Relaxed structures: Pnma SrZrO3(001) on Amm2 KNbO3(010)

1 cell of SrZrO3(001) on 2 of KNbO3(010), with [100] along [001]; the film is strained by −2.1% and −3.3% in the plane and +2.1% along its normal. The learned potential PET-MAD placed the film on the substrate, for up to three pairs of terminations. DFT then relaxed up to 6 Å on each side of the interface, with the rest of the substrate held and the rest of the film rigid, and the same atoms of each slab alone.

The interface (14 K, 14 Nb, 84 O, 14 Sr and 14 Zr atoms), relaxed in r2SCAN+rVV10:
140
Lattice="0 5.7014 0 -7.9309 0 0 0 0 53.76" pbc="T T F"
O -5.947 1.568 6.959
O -1.982 1.568 6.959
K -7.929 0.03 7.924
K -3.964 0.03 7.924
O -3.966 3.104 8.215
O 0 3.104 8.215
Nb -5.949 2.7 8.313
Nb -1.983 2.7 8.313
O -5.948 4.515 9.544
O -1.983 4.515 9.544
O -5.949 1.567 9.747
O -1.984 1.567 9.747
O -3.967 0.091 11.084
O -0.002 0.091 11.084
K -7.928 2.858 11.109
K -3.962 2.858 11.109
Nb -5.934 5.601 11.061
Nb -1.968 5.601 11.061
O -5.948 1.504 12.502
O -1.983 1.504 12.502
O -5.948 4.355 12.476
O -1.983 4.355 12.476
Nb -5.948 2.756 13.91
Nb -1.983 2.756 13.91
O -3.965 2.938 13.91
O 0 2.938 13.91
K -3.965 5.684 13.91
K 0 5.684 13.91
O -5.948 1.504 15.318
O -1.983 1.504 15.318
O -5.948 4.355 15.343
O -1.983 4.355 15.343
O -3.965 0.087 16.751
O 0 0.087 16.751
K -3.965 2.833 16.751
K 0 2.833 16.751
Nb -5.948 5.606 16.751
Nb -1.983 5.606 16.751
O -5.948 1.504 18.185
O -1.983 1.504 18.185
O -5.948 4.355 18.16
O -1.983 4.355 18.16
Nb -5.948 2.756 19.593
Nb -1.983 2.756 19.593
O -3.965 2.938 19.593
O 0 2.938 19.593
K -3.965 5.684 19.593
K 0 5.684 19.593
O -5.961 1.499 20.998
O -1.977 1.498 20.998
O -5.959 4.352 21.034
O -1.98 4.352 21.035
O -3.973 0.083 22.395
K -7.922 2.833 22.417
K -3.957 2.837 22.43
Nb -5.893 5.622 22.438
Nb -1.94 5.622 22.441
O -0.009 0.064 22.463
O -5.917 1.499 23.847
O -2.022 1.5 23.846
O -5.893 4.364 23.867
O -2.041 4.365 23.867
O -0.001 2.966 25.137
K -7.93 5.668 25.248
K -3.965 5.692 25.229
Nb -5.994 2.79 25.269
Nb -1.981 2.789 25.272
O -3.964 2.855 25.434
O -1.752 1.49 26.647
O -6.178 1.492 26.652
O -6.051 4.13 26.817
O -1.879 4.129 26.818
O -3.967 0.214 27.787
Sr -0.006 2.802 28.106
Sr -3.973 2.87 28.107
Zr -5.918 0 28.18
Zr -2.016 0.002 28.181
O -0.001 0.058 28.554
O -5.685 1.598 29.533
O -2.25 1.606 29.526
O -5.569 4.466 29.776
O -2.36 4.473 29.782
O -0.002 3.081 30.587
Sr -3.967 0.19 31.082
Zr -5.957 2.905 31.121
Zr -1.978 2.905 31.122
Sr -0.001 5.646 31.105
O -3.968 2.796 31.619
O -6.322 1.331 32.43
O -1.614 1.322 32.422
O -6.293 4.179 32.755
O -1.647 4.168 32.764
O -3.966 5.665 33.562
Sr 0 2.783 34.036
Zr -5.95 0.074 34.06
Zr -1.985 0.076 34.06
Sr -3.968 3.071 34.084
O -0.003 0.18 34.556
O -5.607 1.672 35.366
O -2.324 1.683 35.356
O -5.613 4.525 35.707
O -2.32 4.536 35.716
O -0.004 3.025 36.514
Sr -3.969 0.22 36.987
Zr -5.95 2.926 37.011
Zr -1.985 2.927 37.011
Sr -7.93 5.635 37.035
O -3.967 2.823 37.508
O -6.29 1.329 38.317
O -1.652 1.317 38.307
O -6.293 4.179 38.657
O -1.647 4.168 38.666
O -3.966 5.665 39.464
Sr 0 2.783 39.939
Zr -5.95 0.074 39.962
Zr -1.985 0.076 39.962
Sr -3.968 3.071 39.986
O -0.003 0.18 40.458
O -5.607 1.672 41.268
O -2.324 1.683 41.258
O -5.613 4.525 41.609
O -2.32 4.536 41.618
O -0.001 3.02 42.449
Sr -3.97 0.199 42.931
Zr -5.939 2.956 42.93
Zr -1.993 2.957 42.928
Sr -0.002 5.625 42.888
O -3.966 2.707 43.428
O -6.277 1.245 44.134
O -1.663 1.242 44.129
O -6.146 4.214 44.55
O -1.781 4.21 44.551
Zr -6.013 0.318 45.869
Zr -1.917 0.316 45.866
Sr -3.963 3.091 45.882
O -3.963 5.579 45.905
Sr -7.929 3.062 45.967
O -7.929 5.487 46.43
O -5.903 2.002 46.802
O -2.022 1.999 46.799

The strained slab of Pnma SrZrO3(001) alone (42 O, 14 Sr and 14 Zr atoms), relaxed in r2SCAN+rVV10:
70
Lattice="0 5.7014 0 -7.9309 0 0 0 0 33.6" pbc="T T F"
O -5.991 3.861 7.014
O -1.952 3.862 7.016
O -3.97 0.394 7.38
O -0.005 0.27 7.902
Sr -3.971 2.803 7.863
Sr -0.006 2.766 7.921
Zr -5.884 5.546 7.937
Zr -2.056 5.547 7.94
O -5.77 1.635 9.284
O -2.172 1.639 9.281
O -5.598 4.61 9.666
O -2.336 4.614 9.671
O -0.004 3.194 10.365
Sr -3.97 0.257 10.914
Zr -5.967 2.925 10.887
Zr -1.973 2.925 10.889
Sr -0.002 5.693 10.869
O -3.97 2.838 11.363
O -6.324 1.369 12.214
O -1.615 1.361 12.207
O -6.295 4.207 12.542
O -1.65 4.195 12.552
O -3.969 5.693 13.35
Zr -5.952 0.102 13.847
Zr -1.987 0.103 13.848
Sr -0.003 2.81 13.824
Sr -3.971 3.099 13.871
O -0.005 0.207 14.344
O -2.326 1.71 15.144
O -5.609 1.699 15.153
O -5.615 4.553 15.495
O -2.322 4.563 15.504
O -0.006 3.052 16.302
Sr -3.971 0.247 16.775
Zr -5.953 2.953 16.799
Zr -1.987 2.954 16.799
Sr -0.002 5.662 16.822
O -3.969 2.85 17.296
O -1.654 1.344 18.094
O -6.292 1.357 18.104
O -6.295 4.207 18.444
O -1.65 4.195 18.454
O -3.969 5.693 19.252
Zr -5.952 0.102 19.749
Zr -1.987 0.103 19.75
Sr -0.003 2.81 19.726
Sr -3.971 3.099 19.773
O -0.005 0.207 20.246
O -2.326 1.71 21.046
O -5.609 1.699 21.055
O -5.615 4.553 21.397
O -2.322 4.563 21.406
O -0.003 3.047 22.236
Sr -3.972 0.226 22.718
Zr -5.942 2.983 22.718
Zr -1.995 2.985 22.716
Sr -0.004 5.652 22.675
O -3.969 2.734 23.215
O -6.279 1.273 23.922
O -1.666 1.269 23.916
O -6.148 4.241 24.337
O -1.783 4.237 24.339
Zr -6.015 0.345 25.657
Zr -1.919 0.343 25.654
Sr -3.966 3.119 25.669
O -3.966 5.606 25.692
Sr -0.001 3.09 25.754
O -0.001 5.514 26.218
O -5.905 2.029 26.589
O -2.024 2.026 26.587

The interface (14 K, 14 Nb, 84 O, 14 Sr and 14 Zr atoms), relaxed in r2SCAN+rVV10:
140
Lattice="0 5.7014 0 -7.9309 0 0 0 0 53.76" pbc="T T F"
O -5.947 1.568 6.852
O -1.982 1.568 6.852
K -7.929 0.03 7.818
K -3.964 0.03 7.818
O -3.966 3.104 8.108
O 0 3.104 8.108
Nb -5.949 2.7 8.207
Nb -1.983 2.7 8.207
O -5.948 4.515 9.437
O -1.983 4.515 9.437
O -5.949 1.567 9.64
O -1.984 1.567 9.64
O -3.967 0.091 10.978
O -0.002 0.091 10.978
K -7.928 2.858 11.003
K -3.962 2.858 11.003
Nb -5.934 5.601 10.954
Nb -1.968 5.601 10.954
O -5.948 1.504 12.395
O -1.983 1.504 12.395
O -5.948 4.355 12.37
O -1.983 4.355 12.37
Nb -5.948 2.756 13.803
Nb -1.983 2.756 13.803
O -3.965 2.938 13.803
O 0 2.938 13.803
K -3.965 5.684 13.803
K 0 5.684 13.803
O -5.948 1.504 15.211
O -1.983 1.504 15.211
O -5.948 4.355 15.237
O -1.983 4.355 15.237
O -3.965 0.087 16.645
O 0 0.087 16.645
K -3.965 2.833 16.645
K 0 2.833 16.645
Nb -5.948 5.606 16.645
Nb -1.983 5.606 16.645
O -5.948 1.504 18.078
O -1.983 1.504 18.078
O -5.948 4.355 18.053
O -1.983 4.355 18.053
Nb -5.948 2.756 19.486
Nb -1.983 2.756 19.486
O -3.965 2.938 19.486
O 0 2.938 19.486
K -3.965 5.684 19.486
K 0 5.684 19.486
O -5.933 1.493 20.894
O -1.99 1.492 20.894
O -5.939 4.347 20.914
O -1.982 4.348 20.913
O -3.955 0.04 22.349
O -7.92 0.076 22.281
K -3.986 2.822 22.308
K -0.018 2.823 22.322
Nb -6.013 5.614 22.323
Nb -2.036 5.618 22.324
O -6.008 4.328 23.731
O -1.908 4.324 23.726
O -5.961 1.463 23.758
O -1.949 1.457 23.755
O -3.961 2.959 25.015
Nb -2.06 2.801 25.145
K -3.988 5.686 25.142
K -0.023 5.672 25.118
Nb -5.982 2.794 25.155
O -7.922 2.803 25.307
O -5.697 1.573 26.62
O -2.227 1.564 26.621
O -5.865 4.207 26.593
O -2.042 4.202 26.592
O -7.929 0.314 27.683
Sr -0.01 2.813 27.983
Sr -3.975 2.906 27.979
Zr -5.986 5.686 28.051
Zr -1.946 5.688 28.051
O -3.964 5.623 28.417
O -6.38 4.223 29.425
O -1.551 4.227 29.431
O -6.166 1.345 29.645
O -1.759 1.347 29.643
O -3.966 2.939 30.461
Sr -3.963 0.176 30.968
Zr -5.947 2.921 31.001
Zr -1.986 2.922 30.999
Sr -7.93 5.7 30.953
O -0.001 2.896 31.494
O -5.613 4.522 32.295
O -2.318 4.513 32.303
O -5.612 1.674 32.642
O -2.326 1.662 32.632
O 0 0.176 33.439
Zr -5.949 0.064 33.938
Zr -1.983 0.066 33.937
Sr -3.965 3.059 33.914
Sr -0.002 2.77 33.961
O -3.967 5.662 34.434
O -6.288 4.159 35.233
O -1.64 4.17 35.243
O -6.284 1.306 35.593
O -1.646 1.317 35.584
O -3.968 2.817 36.391
Sr -3.963 0.207 36.912
Zr -5.949 2.915 36.888
Zr -1.984 2.916 36.888
Sr -0.002 5.622 36.865
O 0 3.019 37.386
O -5.616 4.525 38.184
O -2.323 4.513 38.194
O -5.612 1.674 38.544
O -2.326 1.662 38.534
O 0 0.176 39.342
Zr -5.949 0.064 39.84
Zr -1.983 0.066 39.839
Sr -3.965 3.059 39.816
Sr -0.002 2.77 39.863
O -3.967 5.662 40.336
O -6.288 4.159 41.136
O -1.64 4.17 41.145
O -6.284 1.306 41.495
O -1.646 1.317 41.486
O -3.97 2.917 42.284
Sr -3.929 0.122 42.77
Zr -5.942 2.867 42.803
Zr -1.988 2.94 42.79
Sr -0.004 5.653 42.824
O 0 2.978 43.265
O -5.696 4.617 43.977
O -2.395 1.447 44.176
O -2.233 4.362 44.307
O -5.647 1.694 44.508
O -7.928 0.144 45.587
Sr -7.911 2.906 45.721
Zr -5.886 5.556 45.715
Zr -2.044 0.371 45.779
Sr -3.927 3.008 45.861
O -3.942 5.67 46.309
O -6.045 3.893 46.708
O -1.911 2.021 46.802

The strained slab of Pnma SrZrO3(001) alone (42 O, 14 Sr and 14 Zr atoms), relaxed in r2SCAN+rVV10:
70
Lattice="0 5.7014 0 -7.9309 0 0 0 0 33.6" pbc="T T F"
O -2.11 4.226 6.907
O -5.91 2.36 6.962
O -0.079 0.575 7.364
Sr -0.09 3.242 7.832
Zr -1.975 0.18 7.904
Zr -6.064 0.7 7.947
Sr -4.045 3.338 7.969
O -4.02 0.429 8.085
O -6.299 4.562 9.175
O -1.78 1.898 9.373
O -1.643 4.827 9.535
O -6.264 1.645 9.682
O -4.021 3.262 10.416
Sr -4.007 0.588 10.849
Sr -0.068 0.431 10.907
Zr -2.032 3.311 10.898
Zr -6.007 3.377 10.88
O -0.05 3.327 11.39
O -2.402 4.899 12.244
O -5.68 4.954 12.162
O -5.665 2.085 12.542
O -2.38 2.074 12.533
O -0.053 0.588 13.34
Zr -6.002 0.476 13.838
Zr -2.037 0.477 13.838
Sr -4.018 3.47 13.815
Sr -0.055 3.182 13.862
O -4.02 0.372 14.334
O -6.341 4.57 15.134
O -1.693 4.581 15.144
O -6.337 1.718 15.494
O -1.7 1.728 15.485
O -4.021 3.228 16.292
Sr -0.055 0.332 16.766
Sr -4.017 0.619 16.813
Zr -6.003 3.326 16.789
Zr -2.037 3.328 16.789
O -0.053 3.43 17.286
O -5.669 4.936 18.085
O -2.376 4.924 18.095
O -5.665 2.085 18.444
O -2.38 2.074 18.435
O -0.053 0.588 19.242
Zr -6.002 0.476 19.74
Zr -2.037 0.477 19.74
Sr -4.018 3.47 19.717
Sr -0.055 3.182 19.764
O -4.02 0.372 20.236
O -6.341 4.57 21.036
O -1.693 4.581 21.046
O -6.337 1.718 21.396
O -1.7 1.728 21.387
O -4.023 3.329 22.185
Sr -0.057 0.363 22.724
Sr -3.983 0.533 22.671
Zr -5.995 3.278 22.703
Zr -2.041 3.351 22.691
O -0.053 3.39 23.166
O -5.749 5.028 23.877
O -2.449 1.859 24.077
O -2.286 4.774 24.208
O -5.7 2.106 24.409
O -0.05 0.555 25.488
Zr -5.939 0.266 25.616
Sr -0.034 3.318 25.621
Zr -2.097 0.782 25.68
Sr -3.98 3.419 25.762
O -3.995 0.38 26.21
O -6.098 4.304 26.609
O -1.964 2.432 26.703
